Relaxed crystal structures

Cs3CuBr2F3 (P-1), relaxed in r2SCAN:
{"group": "P-1", "cell": {"a": 10.874, "b": 11.105, "c": 5.406, "alpha": 90.59, "beta": 75.85, "gamma": 117.66}, "sites": [["Cu", "1a", 0, 0, 0], ["Cu", "1b", 0, 0, 0.5], ["Cs", "2i", 0.2361, 0.8407, 0.1298], ["Cs", "2i", 0.1178, 0.3617, 0.1849], ["Cs", "2i", 0.6108, 0.748, 0.4484], ["F", "2i", 0.1519, 0.0898, 0.1787], ["F", "2i", 0.8863, 0.0555, 0.2397], ["F", "2i", 0.9395, 0.8362, 0.3456], ["Br", "1f", 0.5, 0, 0.5], ["Br", "1e", 0.5, 0.5, 0], ["Br", "2i", 0.7985, 0.4053, 0.3527]]}

Cs3CuI2F3 (P-1), relaxed in r2SCAN:
{"group": "P-1", "cell": {"a": 11.348, "b": 11.56, "c": 5.571, "alpha": 89.76, "beta": 76.58, "gamma": 117.28}, "sites": [["Cu", "1a", 0, 0, 0], ["Cu", "1b", 0, 0, 0.5], ["Cs", "2i", 0.2245, 0.8409, 0.1305], ["Cs", "2i", 0.1104, 0.3462, 0.1932], ["Cs", "2i", 0.6298, 0.7567, 0.4345], ["F", "2i", 0.1403, 0.0839, 0.1841], ["F", "2i", 0.8896, 0.0518, 0.2268], ["F", "2i", 0.9413, 0.8431, 0.3549], ["I", "1f", 0.5, 0, 0.5], ["I", "1e", 0.5, 0.5, 0], ["I", "2i", 0.7993, 0.4104, 0.3529]]}

Cs3CuCl2F3 (P-1), relaxed in r2SCAN:
{"group": "P-1", "cell": {"a": 10.576, "b": 10.795, "c": 5.3, "alpha": 90.97, "beta": 75.44, "gamma": 117.82}, "sites": [["Cu", "1a", 0, 0, 0], ["Cu", "1b", 0, 0, 0.5], ["Cs", "2i", 0.2444, 0.8398, 0.1284], ["Cs", "2i", 0.1233, 0.373, 0.18], ["Cs", "2i", 0.599, 0.743, 0.4543], ["F", "2i", 0.1598, 0.0939, 0.1746], ["F", "2i", 0.8839, 0.0584, 0.2467], ["F", "2i", 0.9381, 0.8312, 0.3407], ["Cl", "1f", 0.5, 0, 0.5], ["Cl", "1e", 0.5, 0.5, 0], ["Cl", "2i", 0.7992, 0.4023, 0.3523]]}

Cs3CuBr2F3 (C2/m), relaxed in r2SCAN:
{"group": "C2/m", "cell": {"a": 19.363, "b": 4.126, "c": 6.444, "beta": 96.06}, "sites": [["Cu", "2a", 0, 0, 0], ["F", "2b", 0, 0.5, 0], ["F", "4i", 0.0606, 0, 0.2354], ["Br", "4i", 0.1454, 0, 0.7466], ["Cs", "2d", 0, 0.5, 0.5], ["Cs", "4i", 0.1673, 0.5, 0.2123]]}

Cs3CuBr2F3 (P2/m), relaxed in r2SCAN:
{"group": "P2/m", "cell": {"a": 6.567, "b": 4.087, "c": 9.197, "beta": 96.52}, "sites": [["Cs", "1a", 0, 0, 0], ["Cs", "2m", 0.285, 0, 0.6458], ["Cu", "1e", 0.5, 0.5, 0], ["Br", "2n", 0.2461, 0.5, 0.3087], ["F", "1d", 0.5, 0, 0], ["F", "2n", 0.2646, 0.5, 0.8748]]}
